Monoclinic In6N3S2O from first principles

In6N3S2O was built from Sc2NO (R-3m; itself a constructed crystal) by replacing 66.7% of the O by S in an ordered pattern, then replacing Sc by In.

How was it computed?
r2SCAN: meta-GGA DFT, gave the structure
PBEsol: plane-wave DFT, relaxed for itself
SevenNet-l3i5: machine-learned potential, relaxed for itself

Computing times, on virtual CPUs of a shared AMD EPYC server
Method | k-points | One run
r2SCAN | 7×7×6 | 2.3 min on 1 CPU
PBEsol | 7×7×6 | 73 s on 1 CPU
r2SCAN+rVV10 | 7×7×6 | 66 s on 1 CPU
HSE12s+SOC | 7×7×6 | 5.3 min on 16 CPUs
SevenNet-l3i5 | n/a | under 1 s on 1 CPU
One run is the wall time to compute the 12-atom cell from scratch, at fixed geometry with those k-points, plus any analysis of its bands, orbitals and charges, which differs between methods.

A machine-learned potential finds that this structure, once disturbed, distorts and gains at least 99 meV per atom. The formation energy's elemental references include the S8 molecule. The density of states is a broadened average over interpolated bands, and can be 20% or more from the value at the Fermi level itself.

Where are the atoms?
The crystal is monoclinic, C2/m (No. 12), with a = 6.110 Å, b = 10.761 Å, c = 6.172 Å, β = 108.5°. Its sites are N 4h (0, 0.3483, 1/2), 2c (0, 0, 1/2); S 4g (0, 0.1652, 0); O 2b (0, 1/2, 0); In 8j (0.251, 0.3456, 0.287), 4i (0.280, 0, 0.269).

What does the calculation predict?
Property | r2SCAN | PBEsol | SevenNet-l3i5
Formation energy (eV/atom) | −0.185 | −0.122 | −0.067
Volume per atom (Å³) | 16.04 | 15.80 | 16.63
Density of states within 0.4 eV of E_F (states/eV per atom) | 0.24 | 0.25 | n/a
Highest phonon at Γ (cm⁻¹) | 360 | 346 | 364

It has no band gap in r2SCAN. It has none in HSE12s+SOC either.

What is known of its stability?
At 0 K, r2SCAN finds it unstable, with imaginary vibration at the zone centre (down to 145i cm⁻¹).